Relaxed structures from a DFT study of an O vacancy in a stack of monoclinic HfO2(010) between TiN(001) electrodes with 3.7 more O per nm²

They can include metastable forms and reference structures, such as a clean host or a free molecule. Learned potentials proposed many of the starting structures, and made any amorphous part.

A periodic cell (Hf56N60O119Ti60), relaxed in r2SCAN:
295
Lattice="10.59 0 0 3.6134 10.0883 0 -0.6001 1.0899 30.2853" pbc="T T T"
Ti 2.545 1.578 0.043
Ti 4.955 3.245 0.035
Ti 3.23 5.871 0.026
Ti 9.628 6.597 -0.002
Ti 5.587 7.582 0.026
N 3.49 7.931 0.029
N 5.881 9.649 0.05
N 4.631 1.183 0.115
N 11.088 2.032 0.116
N 6.982 2.869 0.095
N 9.325 4.523 0.054
N 5.241 5.433 0.086
N 11.738 6.203 0.073
N 7.614 7.08 0.093
N 9.968 8.737 0.126
Ti 8.727 0.344 2.134
N 6.681 0.771 2.112
N 2.562 1.628 2.128
Ti 11.084 2.04 2.143
N 9.037 2.445 2.116
N 4.928 3.297 2.121
Ti 2.872 3.724 2.128
N 11.408 4.135 2.105
N 7.294 4.978 2.126
N 3.193 5.827 2.087
N 9.664 6.643 2.119
N 5.556 7.52 2.109
Ti 3.497 7.934 2.15
N 12.028 8.332 2.106
N 7.924 9.183 2.141
N 3.805 10.029 2.103
Ti 4.638 1.169 2.18
Ti 6.983 2.884 2.177
Ti 9.34 4.537 2.169
Ti 5.261 5.412 2.171
Ti 11.717 6.232 2.165
Ti 7.611 7.083 2.184
Ti 9.967 8.753 2.183
Ti 5.869 9.629 2.163
Ti 4.924 3.3 4.229
N 2.875 3.729 4.248
Ti 3.189 5.83 4.241
Ti 9.664 6.656 4.249
Ti 5.554 7.519 4.214
Ti 12.03 8.354 4.231
N 8.733 0.358 4.258
Ti 6.684 0.774 4.268
N 4.62 1.201 4.271
Ti 2.556 1.635 4.256
N 11.097 2.045 4.267
Ti 9.049 2.449 4.258
N 6.987 2.877 4.272
Ti 11.416 4.134 4.273
N 9.354 4.555 4.262
Ti 7.295 4.97 4.291
N 5.243 5.406 4.255
N 11.721 6.246 4.256
N 7.609 7.083 4.26
N 3.498 7.935 4.252
N 9.979 8.763 4.27
Ti 7.925 9.193 4.295
N 5.866 9.612 4.263
Ti 3.807 10.04 4.27
Ti 5.244 5.405 6.339
Ti 11.722 6.269 6.346
Ti 7.602 7.079 6.337
Ti 8.734 0.353 6.38
N 6.678 0.776 6.42
Ti 4.608 1.226 6.367
N 2.561 1.631 6.417
Ti 11.103 2.059 6.401
N 9.049 2.46 6.426
Ti 6.987 2.863 6.369
N 4.929 3.309 6.388
Ti 2.887 3.741 6.36
N 11.42 4.161 6.407
Ti 9.353 4.556 6.354
N 7.296 4.967 6.417
N 3.188 5.847 6.391
N 9.662 6.662 6.402
N 5.556 7.513 6.372
Ti 3.502 7.95 6.352
N 12.033 8.355 6.401
Ti 9.98 8.764 6.361
N 7.925 9.196 6.419
Ti 5.876 9.608 6.358
N 3.813 10.042 6.409
N 8.736 0.354 8.424
N 2.89 3.761 8.405
N 5.24 5.419 8.435
N 11.7 6.304 8.444
N 7.597 7.07 8.371
N 3.513 7.96 8.408
N 5.875 9.623 8.444
N 4.611 1.208 8.454
N 6.979 2.845 8.475
Ti 11.461 4.253 8.546
N 9.375 4.55 8.453
N 9.971 8.753 8.476
Ti 6.709 0.817 8.574
Ti 2.535 1.599 8.554
N 0.529 2.087 8.588
Ti 9.112 2.481 8.601
Ti 7.271 4.91 8.563
Ti 3.232 5.936 8.566
Ti 9.606 6.622 8.559
Ti 5.664 7.491 8.636
Ti 7.942 9.242 8.557
Ti 3.794 9.967 8.558
Ti 4.845 3.32 8.654
Ti 11.947 8.337 8.696
O 9.239 6.66 10.447
O 5.785 7.562 10.439
O 4.832 3.268 10.46
O 11.769 4.334 10.506
O 7.294 4.553 10.476
O 3.206 6.357 10.454
O 8.136 9.31 10.515
O 3.577 9.839 10.532
O 6.956 0.836 10.57
O 2.332 1.55 10.616
O 9.235 2.264 10.576
O 11.725 8.535 10.601
Hf 0.612 2.524 11.219
Hf 6.48 2.726 11.371
Hf 9.778 8.377 11.422
Hf 4.206 8.037 11.478
Hf 12.41 10.43 11.629
Hf 3.503 0.428 11.889
Hf 2.561 5.221 11.988
Hf 8.085 5.634 11.967
O 5.134 1.499 12.49
O 10.379 1.425 12.694
O 5.628 9.15 12.747
O 4.138 6.52 12.783
O 9.58 6.808 12.816
O 6.545 4.091 12.946
O 10.98 9.26 12.933
O 7.715 1.696 13.006
O 1.163 3.873 12.952
O 9.111 4.278 13.011
O 2.961 9.051 12.965
O 3.775 4.076 13.106
O 8.341 9.16 13.053
O 12.187 6.482 13.198
O 6.869 6.606 13.196
O 2.525 1.443 13.376
Hf 5.251 5.386 13.997
Hf 10.574 5.429 14.005
Hf 4.436 10.432 14.021
Hf 9.722 10.534 13.999
Hf 7.915 3.233 14.437
Hf 12.328 8.211 14.444
Hf 2.582 3.144 14.508
Hf 7.053 8.212 14.451
O 6.205 2.143 15.126
O 0.887 2.05 15.216
O 5.371 7.129 15.168
O 10.695 7.129 15.213
O 9.339 4.552 15.53
O 3.183 9.569 15.5
O 5.851 9.577 15.545
O 8.502 9.628 15.527
O 11.138 9.622 15.542
O 1.378 4.557 15.569
O 4.052 4.553 15.572
O 6.704 4.576 15.568
O 8.828 2.089 15.873
O 2.711 7.125 15.884
O 8.016 7.151 15.879
O 3.558 2.097 15.951
Hf 5.27 3.172 16.619
Hf 10.545 3.161 16.606
Hf 4.416 8.189 16.596
Hf 9.72 8.228 16.595
Hf 2.667 5.428 17.045
Hf 7.963 5.446 17.046
Hf 7.124 10.468 17.045
Hf 12.411 10.479 17.039
O 5.235 1.443 17.734
O 10.496 1.452 17.748
O 4.376 6.493 17.745
O 9.674 6.505 17.742
O 1.228 4.051 18.098
O 6.531 4.057 18.094
O 5.686 9.091 18.083
O 10.989 9.097 18.084
O 3.885 4.044 18.189
O 9.169 4.056 18.168
O 3.035 9.085 18.155
O 8.336 9.083 18.163
O 2.58 1.449 18.529
O 7.876 1.46 18.518
O 1.753 6.49 18.544
O 7.026 6.503 18.517
Hf 5.305 5.436 19.205
Hf 10.602 5.446 19.199
Hf 4.467 10.484 19.192
Hf 9.767 10.485 19.198
Hf 2.593 3.181 19.642
Hf 7.901 3.194 19.63
Hf 7.056 8.227 19.628
Hf 12.356 8.224 19.64
O 0.877 2.12 20.335
O 6.18 2.128 20.319
O 5.325 7.163 20.322
O 10.624 7.173 20.316
O 4.027 4.59 20.704
O 9.344 4.588 20.694
O 3.198 9.605 20.666
O 8.476 9.619 20.666
O 1.391 4.564 20.803
O 6.691 4.577 20.761
O 5.833 9.602 20.752
O 11.132 9.619 20.755
O 3.514 2.131 21.108
O 8.866 2.151 21.085
O 8.002 7.16 21.105
O 2.651 7.175 21.174
Hf 5.243 3.189 21.78
Hf 10.564 3.198 21.815
Hf 4.407 8.209 21.789
Hf 9.687 8.226 21.774
Hf 7.974 5.454 22.241
Hf 7.081 10.489 22.221
Hf 12.422 10.547 22.192
Hf 2.67 5.439 22.275
O 5.167 1.478 22.89
O 4.388 6.491 22.947
O -0.066 1.498 22.981
O 9.733 6.542 23.001
O 3.872 4.015 23.336
O 6.533 4.054 23.273
O 5.659 9.063 23.274
O 8.301 9.102 23.277
O 10.973 9.107 23.259
O 3.012 9.159 23.299
O 1.227 4.079 23.358
O 9.195 4.094 23.355
O 7.834 1.509 23.597
O 2.514 1.427 23.724
O 7.019 6.507 23.671
O 1.827 6.495 23.863
Hf 9.739 10.527 24.332
Hf 5.337 5.399 24.386
Hf 4.463 10.383 24.405
Hf 10.642 5.447 24.475
Hf 12.249 8.351 24.71
Hf 7.921 3.212 24.802
Hf 7.127 8.228 24.849
Hf 2.633 3.147 24.855
O 6.199 2.116 25.451
O 5.465 7.019 25.622
O 8.581 9.542 25.739
O 0.981 1.817 25.836
O 3.99 4.572 25.806
O 10.922 7.145 25.77
O 3.245 8.965 25.82
O 9.394 4.542 25.889
O 5.835 9.566 25.867
O 11.168 9.795 25.85
O 1.388 4.359 26.026
O 6.731 4.498 26.037
O 8.282 7.06 26.033
O 8.909 2.054 26.111
O 3.588 2.102 26.348
Hf 5.252 3.187 26.914
Hf 9.811 8.427 26.865
Hf 4.343 7.84 27.017
Hf 10.428 3.117 27.202
Hf 5.863 10.901 27.438
Hf 8.244 5.602 27.454
Hf 8.048 1.104 27.681
Hf 2.382 4.836 27.815
O 2.923 6.768 27.958
O 10.054 1.243 28.245
O 6.267 1.975 28.225
O 1.744 2.734 28.248
O 8.586 3.603 28.252
O 10.889 4.986 28.267
O 6.55 6.05 28.326
O 5.049 9.062 28.32
O 11.117 9.343 28.304
O 4.233 4.182 28.383
O 9.101 7.323 28.376
O 7.472 10.337 28.365
N 8.117 1.408 30.21
N 2.28 4.831 30.187
Ti 10.823 5.245 30.209
Ti 6.614 6.094 30.167
Ti 7.409 10.262 30.174
Ti 3.168 11.097 30.228
Ti 6.081 1.882 30.266
Ti 8.436 3.58 30.254
Ti 11.394 9.346 30.272

A periodic cell (Hf56N60O119Ti60, net moment 1 μB), relaxed in r2SCAN:
295
Lattice="10.59 0 0 3.6134 10.0883 0 -0.6001 1.0899 30.2853" pbc="T T T"
N 2.926 3.763 0.044
Ti 12.027 8.266 -0.003
N 5.915 9.673 0.043
N 4.67 1.221 0.075
N 11.135 2.078 0.098
N 7.018 2.898 0.072
N 9.373 4.556 0.102
N 5.288 5.448 0.147
N 11.785 6.214 0.081
N 7.648 7.1 0.09
N 3.518 7.965 0.075
N 10.003 8.757 0.115
Ti 8.764 0.368 2.122
N 6.717 0.797 2.103
N 2.6 1.652 2.112
Ti 11.131 2.077 2.141
N 9.078 2.472 2.112
N 4.965 3.318 2.111
N 11.449 4.158 2.115
N 7.331 5 2.135
N 3.229 5.852 2.117
N 9.701 6.665 2.114
N 5.592 7.547 2.108
N 12.061 8.353 2.11
N 7.959 9.208 2.129
N 3.843 10.057 2.099
Ti 4.671 1.204 2.16
Ti 7.017 2.91 2.168
Ti 2.911 3.751 2.164
Ti 9.384 4.564 2.172
Ti 5.29 5.434 2.194
Ti 11.761 6.242 2.177
Ti 7.645 7.106 2.186
Ti 3.535 7.956 2.17
Ti 9.999 8.774 2.172
Ti 5.908 9.653 2.159
Ti 4.963 3.315 4.237
Ti 5.59 7.543 4.226
Ti 12.06 8.377 4.229
N 8.766 0.379 4.257
Ti 6.717 0.794 4.256
N 4.654 1.221 4.263
Ti 2.592 1.65 4.263
N 11.131 2.064 4.266
Ti 9.082 2.468 4.255
N 7.022 2.897 4.266
N 2.91 3.749 4.26
Ti 11.448 4.154 4.291
N 9.389 4.575 4.265
Ti 7.331 4.988 4.293
N 5.278 5.427 4.268
Ti 3.225 5.854 4.27
N 11.755 6.266 4.263
Ti 9.695 6.676 4.253
N 7.643 7.104 4.259
N 3.531 7.956 4.26
N 10.011 8.783 4.265
Ti 7.959 9.216 4.284
N 5.899 9.635 4.257
Ti 3.839 10.064 4.263
Ti 5.276 5.424 6.34
Ti 11.75 6.287 6.348
Ti 7.63 7.096 6.333
Ti 8.767 0.371 6.383
N 6.709 0.793 6.412
Ti 4.64 1.239 6.364
N 2.592 1.646 6.421
Ti 0.544 2.076 6.397
N 9.08 2.475 6.425
Ti 7.017 2.88 6.366
N 4.962 3.323 6.393
Ti 2.92 3.758 6.354
N 11.449 4.177 6.417
Ti 9.385 4.571 6.356
N 7.328 4.984 6.42
N 3.219 5.866 6.411
N 9.691 6.678 6.404
N 5.588 7.532 6.381
Ti 3.531 7.968 6.351
N 12.061 8.373 6.403
Ti 10.011 8.781 6.359
N 7.957 9.214 6.414
Ti 5.905 9.624 6.353
N 3.843 10.06 6.41
N 8.765 0.366 8.423
N 4.642 1.22 8.447
N 2.917 3.773 8.408
N 5.271 5.431 8.438
N 11.725 6.317 8.445
N 7.625 7.087 8.37
N 3.539 7.978 8.412
N 5.904 9.639 8.44
N 7.009 2.858 8.467
Ti 11.492 4.263 8.548
N 9.401 4.562 8.454
N 9.998 8.768 8.472
Ti 6.736 0.831 8.567
Ti 2.565 1.609 8.555
N 0.555 2.098 8.581
Ti 9.14 2.498 8.603
Ti 7.295 4.922 8.567
Ti 3.26 5.945 8.563
Ti 9.632 6.632 8.556
Ti 5.691 7.508 8.634
Ti 7.972 9.253 8.554
Ti 3.819 9.98 8.564
Ti 4.869 3.336 8.65
Ti 11.973 8.348 8.694
O 9.257 6.659 10.447
O 5.8 7.58 10.439
O 4.844 3.275 10.456
O 11.788 4.33 10.507
O 7.31 4.55 10.477
O 3.218 6.362 10.455
O 8.161 9.315 10.511
O 3.601 9.853 10.536
O 6.979 0.851 10.566
O 2.356 1.549 10.611
O 9.264 2.27 10.574
O 11.744 8.544 10.602
Hf 0.634 2.516 11.225
Hf 6.48 2.723 11.377
Hf 9.793 8.372 11.421
Hf 4.209 8.032 11.47
Hf 12.422 10.436 11.627
Hf 7.122 10.501 11.888
Hf 2.571 5.218 11.986
Hf 8.098 5.63 11.968
O 5.138 1.488 12.488
O 10.385 1.422 12.697
O 4.148 6.515 12.78
O 9.591 6.802 12.817
O 5.637 9.14 12.752
O 6.55 4.083 12.95
O 10.989 9.254 12.932
O 7.722 1.689 13.007
O 1.171 3.867 12.95
O 9.116 4.271 13.015
O 2.969 9.045 12.962
O 3.78 4.067 13.102
O 8.348 9.147 13.051
O 12.193 6.474 13.197
O 6.875 6.595 13.194
O 2.523 1.437 13.366
Hf 5.254 5.375 13.996
Hf 10.58 5.417 14.007
Hf 4.439 10.418 14.02
Hf 9.725 10.521 14
Hf 7.916 3.223 14.437
Hf 7.055 8.2 14.449
Hf 12.331 8.203 14.439
Hf 2.584 3.133 14.503
O 6.206 2.128 15.124
O 0.89 2.035 15.215
O 5.376 7.112 15.172
O 10.702 7.112 15.217
O 9.338 4.537 15.533
O 3.182 9.554 15.499
O 5.848 9.563 15.542
O 8.5 9.61 15.524
O 11.136 9.607 15.538
O 1.376 4.543 15.563
O 4.05 4.537 15.567
O 6.7 4.56 15.57
O 3.558 2.077 15.944
O 8.825 2.071 15.87
O 2.714 7.108 15.873
O 8.015 7.131 15.874
Hf 10.539 3.138 16.602
Hf 5.265 3.154 16.615
Hf 4.413 8.171 16.591
Hf 9.714 8.206 16.591
Hf 2.655 5.415 17.038
Hf 7.956 5.425 17.048
Hf 7.119 10.45 17.041
Hf 12.403 10.463 17.038
O 5.228 1.423 17.731
O 10.49 1.43 17.744
O 9.654 6.491 17.749
O 4.358 6.48 17.753
O 1.216 4.026 18.09
O 6.52 4.036 18.098
O 5.677 9.067 18.079
O 10.979 9.076 18.079
O 3.87 4.023 18.173
O 9.158 4.033 18.175
O 3.026 9.066 18.159
O 8.327 9.064 18.159
O 2.566 1.424 18.522
O 7.867 1.439 18.514
O 1.716 6.472 18.516
O 7.013 6.481 18.512
Hf 5.291 5.411 19.2
Hf 10.581 5.416 19.199
Hf 4.453 10.454 19.19
Hf 9.761 10.46 19.191
Hf 2.575 3.16 19.619
Hf 7.887 3.166 19.643
Hf 7.049 8.202 19.623
Hf 12.347 8.194 19.631
O 0.861 2.089 20.327
O 6.159 2.104 20.307
O 5.336 7.122 20.342
O 10.621 7.13 20.339
O 4.008 4.555 20.68
O 9.303 4.564 20.706
O 3.191 9.576 20.681
O 5.825 9.578 20.737
O 8.479 9.588 20.661
O 1.356 4.534 20.764
O 6.664 4.548 20.772
O 11.129 9.586 20.75
O 3.497 2.109 21.099
O 8.833 2.095 21.092
O 2.689 7.12 21.096
O 7.964 7.15 21.123
Hf 5.223 3.162 21.766
Hf 10.524 3.152 21.792
Hf 4.39 8.176 21.779
Hf 9.7 8.202 21.787
Hf 2.616 5.404 22.238
Hf 7.086 10.471 22.184
Hf 12.402 10.472 22.225
Hf 7.907 5.463 22.265
O 5.18 1.455 22.878
O -0.082 1.444 22.974
O 4.309 6.486 23.006
O 9.578 6.537 23.021
O 1.197 3.998 23.302
O 3.835 3.994 23.314
O 6.471 4.061 23.292
O 9.145 4.072 23.343
O 5.661 9.034 23.257
O 3.011 9.073 23.317
O 8.317 9.104 23.252
O 10.986 9.069 23.275
O 7.855 1.51 23.616
O 1.609 6.502 23.605
O 2.535 1.357 23.721
O 6.889 6.499 23.76
Hf 9.794 10.505 24.315
Hf 5.238 5.333 24.374
Hf 10.592 5.402 24.4
Hf 4.431 10.359 24.381
Hf 2.599 3.053 24.842
Hf 7.899 3.215 24.83
Hf 12.372 8.181 24.827
Hf 7.172 8.293 24.77
O 6.199 2.112 25.451
O 10.793 7.115 25.695
O 8.602 9.562 25.714
O 1.018 1.769 25.832
O 3.978 4.406 25.777
O 3.258 9.29 25.84
O 1.333 4.327 25.897
O 9.344 4.59 25.873
O 2.92 6.74 25.91
O 5.787 9.335 25.905
O 11.206 9.745 25.868
O 8.155 7.12 26.044
O 8.927 2.114 26.138
O 6.651 4.518 26.063
O 3.565 1.987 26.348
Hf 4.296 7.935 26.852
Hf 9.793 8.405 26.852
Hf 5.182 3.06 26.954
Hf 10.493 3.194 27.228
Hf 2.543 5.22 27.408
Hf 8.105 5.607 27.37
Hf 5.779 10.868 27.495
Hf 8.112 1.009 27.625
O 10.082 1.265 28.241
O 6.365 1.953 28.201
O 1.754 2.688 28.247
O 11.171 5.066 28.213
O 8.712 3.769 28.274
O 4.173 4.303 28.299
O 6.489 6.111 28.343
O 3.04 6.962 28.328
O 4.966 9.049 28.348
O 11.131 9.285 28.308
O 9.11 7.263 28.358
O 7.445 10.328 28.354
Ti 10.937 5.27 30.135
N 8.159 1.431 30.215
Ti 6.623 6.126 30.176
Ti 7.445 10.282 30.168
Ti 3.192 11.126 30.237
Ti 6.141 1.911 30.266
Ti 1.981 2.708 30.259
Ti 8.493 3.644 30.256
Ti 4.356 4.37 30.273
Ti 2.684 6.987 30.256
Ti 9.06 7.683 30.26
Ti 5.015 8.691 30.277

A periodic cell (Hf56N60O119Ti60, net moment 1 μB), relaxed in HSE06:
295
Lattice="10.59 0 0 3.6134 10.0883 0 -0.6001 1.0899 30.2853" pbc="T T T"
Ti 6.739 0.85 0.022
Ti 2.566 1.588 0.016
Ti 9.099 2.571 0.026
Ti 4.941 3.273 0.029
Ti 3.295 5.91 0.009
Ti 9.649 6.57 0.013
Ti 5.623 7.615 0.038
Ti 12.008 8.266 0.04
N 4.666 1.221 0.12
N 11.136 2.074 0.147
N 7.014 2.894 0.116
N 2.926 3.765 0.088
N 9.377 4.555 0.142
N 11.785 6.21 0.113
N 7.649 7.096 0.118
N 3.513 7.974 0.107
N 5.902 9.671 0.104
N 5.285 5.447 0.18
N 9.999 8.756 0.159
N 6.715 0.797 2.106
N 2.598 1.65 2.116
N 9.078 2.476 2.117
N 4.961 3.321 2.115
N 11.451 4.158 2.121
N 7.328 5.001 2.142
N 3.229 5.855 2.12
N 9.7 6.661 2.117
N 5.591 7.545 2.112
N 12.056 8.346 2.116
N 7.958 9.204 2.139
N 3.836 10.055 2.104
Ti 8.758 0.361 2.175
Ti 4.67 1.2 2.205
Ti 11.133 2.082 2.184
Ti 7.011 2.928 2.213
Ti 2.913 3.761 2.205
Ti 9.385 4.572 2.213
Ti 5.288 5.439 2.227
Ti 11.761 6.237 2.213
Ti 7.641 7.098 2.218
Ti 3.53 7.951 2.209
Ti 9.993 8.758 2.212
Ti 5.907 9.644 2.205
Ti 9.081 2.457 4.234
Ti 4.957 3.307 4.237
Ti 5.593 7.55 4.219
Ti 12.06 8.39 4.221
N 8.765 0.38 4.268
Ti 6.718 0.791 4.256
N 4.653 1.22 4.268
Ti 2.588 1.648 4.258
N 11.13 2.061 4.263
N 7.021 2.894 4.272
N 2.909 3.747 4.264
Ti 11.447 4.14 4.307
N 9.388 4.572 4.269
Ti 7.325 4.982 4.304
N 5.276 5.428 4.271
Ti 3.226 5.852 4.271
N 11.753 6.266 4.266
Ti 9.692 6.68 4.25
N 7.641 7.103 4.264
N 3.53 7.958 4.265
N 10.009 8.783 4.269
Ti 7.962 9.222 4.292
N 5.898 9.636 4.261
Ti 3.838 10.072 4.285
Ti 8.763 0.365 6.346
Ti 4.638 1.243 6.327
Ti 7.017 2.889 6.327
Ti 2.924 3.771 6.32
Ti 9.386 4.575 6.321
Ti 5.277 5.427 6.313
Ti 11.746 6.287 6.319
Ti 7.63 7.085 6.307
Ti 3.527 7.957 6.317
Ti 10.006 8.771 6.325
Ti 5.908 9.608 6.316
N 6.709 0.793 6.413
N 2.591 1.646 6.424
Ti 0.548 2.084 6.352
N 9.084 2.475 6.424
N 4.961 3.325 6.389
N 11.451 4.184 6.417
N 7.326 4.983 6.424
N 3.218 5.868 6.412
N 9.688 6.674 6.406
N 5.588 7.53 6.379
N 12.057 8.372 6.402
N 7.958 9.209 6.414
N 3.839 10.055 6.411
N 7.626 7.084 8.342
N 8.759 0.37 8.378
N 4.641 1.217 8.405
N 7.021 2.856 8.419
N 2.919 3.774 8.371
N 9.404 4.554 8.425
N 5.268 5.435 8.413
N 11.722 6.32 8.418
N 3.534 7.976 8.377
N 9.996 8.765 8.435
N 5.904 9.643 8.405
Ti 6.75 0.854 8.539
Ti 2.563 1.583 8.528
N 0.563 2.096 8.531
Ti 11.505 4.262 8.506
Ti 7.29 4.913 8.532
Ti 3.268 5.962 8.538
Ti 9.62 6.62 8.533
Ti 7.983 9.259 8.516
Ti 3.813 9.964 8.518
Ti 9.152 2.517 8.591
Ti 4.852 3.339 8.601
Ti 5.703 7.508 8.595
Ti 11.95 8.338 8.659
O 4.836 3.258 10.401
O 3.211 6.37 10.428
O 9.251 6.653 10.417
O 5.789 7.604 10.394
O 6.994 0.901 10.519
O 9.309 2.267 10.526
O 1.219 4.313 10.472
O 7.307 4.535 10.454
O 8.178 9.325 10.481
O 3.582 9.831 10.491
O 2.361 1.525 10.563
O 11.716 8.56 10.562
Hf 0.661 2.51 11.203
Hf 6.443 2.732 11.369
Hf 4.208 8.032 11.44
Hf 9.789 8.357 11.402
Hf 12.42 10.441 11.589
Hf 8.089 5.622 11.946
Hf 7.121 10.483 11.865
Hf 2.566 5.226 11.963
O 5.126 1.478 12.474
O 10.382 1.412 12.658
O 5.633 9.144 12.735
O 4.144 6.512 12.751
O 9.582 6.792 12.791
O 1.166 3.88 12.928
O 6.542 4.09 12.939
O 2.963 9.047 12.937
O 10.982 9.262 12.904
O 7.71 1.695 12.983
O 9.102 4.28 13.015
O 8.338 9.147 13.035
O 3.769 4.079 13.089
O 12.184 6.475 13.182
O 6.87 6.593 13.179
O 2.497 1.452 13.314
Hf 5.245 5.383 13.984
Hf 10.573 5.419 13.997
Hf 4.433 10.421 13.996
Hf 9.725 10.52 13.984
Hf 7.908 3.221 14.425
Hf 7.053 8.192 14.439
Hf 12.328 8.201 14.42
Hf 2.576 3.131 14.484
O 6.207 2.123 15.114
O 0.888 2.035 15.196
O 5.374 7.114 15.16
O 10.698 7.115 15.2
O 9.336 4.53 15.528
O 3.18 9.548 15.481
O 5.847 9.559 15.527
O 8.499 9.6 15.512
O 11.135 9.6 15.525
O 1.374 4.533 15.554
O 4.046 4.531 15.557
O 6.696 4.551 15.565
O 3.561 2.073 15.921
O 8.828 2.071 15.86
O 2.713 7.11 15.863
O 8.014 7.129 15.869
Hf 10.537 3.134 16.594
Hf 5.26 3.151 16.607
Hf 4.407 8.171 16.583
Hf 9.712 8.202 16.585
Hf 2.655 5.416 17.03
Hf 7.955 5.424 17.043
Hf 7.118 10.452 17.031
Hf 12.402 10.464 17.028
O 5.218 1.424 17.727
O 10.484 1.428 17.738
O 4.352 6.481 17.747
O 9.649 6.489 17.745
O 1.214 4.032 18.087
O 6.516 4.04 18.096
O 5.675 9.074 18.072
O 10.976 9.082 18.073
O 3.867 4.03 18.169
O 9.156 4.039 18.174
O 3.023 9.073 18.152
O 8.324 9.071 18.155
O 2.559 1.426 18.513
O 7.86 1.438 18.508
O 7.008 6.479 18.511
O 12.301 6.472 18.513
Hf 5.291 5.414 19.199
Hf 10.582 5.418 19.2
Hf 4.455 10.457 19.188
Hf 9.761 10.462 19.19
Hf 2.575 3.157 19.619
Hf 7.886 3.162 19.643
Hf 7.048 8.198 19.623
Hf 12.346 8.192 19.63
O 0.867 2.089 20.33
O 6.166 2.1 20.314
O 5.339 7.124 20.343
O 10.626 7.131 20.34
O 4.011 4.547 20.683
O 9.306 4.556 20.71
O 3.192 9.57 20.68
O 5.828 9.573 20.739
O 8.482 9.581 20.664
O 1.359 4.527 20.77
O 6.667 4.54 20.776
O 11.131 9.58 20.753
O 3.507 2.106 21.099
O 8.839 2.095 21.097
O 2.694 7.121 21.1
O 7.971 7.148 21.126
Hf 10.526 3.15 21.801
Hf 5.224 3.158 21.773
Hf 4.391 8.177 21.785
Hf 9.7 8.199 21.794
Hf 2.619 5.407 22.245
Hf 7.091 10.473 22.192
Hf 12.405 10.476 22.232
Hf 7.916 5.46 22.27
O 5.177 1.459 22.899
O -0.084 1.443 22.981
O 4.31 6.486 23.01
O 9.581 6.533 23.027
O 1.198 4.005 23.316
O 3.838 4.002 23.324
O 6.475 4.062 23.302
O 5.665 9.043 23.263
O 3.013 9.079 23.32
O 8.319 9.107 23.26
O 10.986 9.08 23.282
O 9.149 4.077 23.36
O 7.858 1.51 23.634
O 1.612 6.499 23.622
O 2.533 1.363 23.731
O 6.893 6.496 23.769
Hf 9.801 10.508 24.335
Hf 5.244 5.334 24.378
Hf 10.594 5.404 24.421
Hf 4.437 10.363 24.392
Hf 12.372 8.181 24.837
Hf 7.179 8.286 24.78
Hf 2.599 3.057 24.859
Hf 7.907 3.212 24.855
O 6.23 2.095 25.506
O 10.79 7.119 25.704
O 8.607 9.553 25.723
O 3.985 4.42 25.79
O 3.261 9.295 25.838
O 1.034 1.764 25.852
O 1.34 4.321 25.927
O 9.348 4.589 25.899
O 2.908 6.761 25.948
O 5.79 9.328 25.914
O 11.202 9.731 25.891
O 6.652 4.513 26.073
O 8.148 7.128 26.077
O 8.931 2.123 26.178
O 3.586 2.005 26.361
Hf 4.281 7.965 26.89
Hf 9.79 8.4 26.876
Hf 5.193 3.096 26.976
Hf 10.494 3.181 27.275
Hf 2.545 5.242 27.428
Hf 8.118 5.611 27.408
Hf 5.84 10.861 27.492
Hf 8.074 1.023 27.651
O 10.021 1.271 28.297
O 6.353 1.989 28.255
O 1.733 2.624 28.296
O 8.727 3.789 28.323
O 4.147 4.294 28.331
O 11.199 5.048 28.255
O 11.104 9.306 28.345
O 6.506 6.071 28.395
O 3.046 6.971 28.366
O 9.121 7.25 28.386
O 4.975 9.078 28.373
O 7.467 10.341 28.413
Ti 10.962 5.28 30.172
Ti 6.606 6.121 30.219
Ti 7.465 10.277 30.222
N 8.148 1.429 30.269
Ti 3.17 11.103 30.254
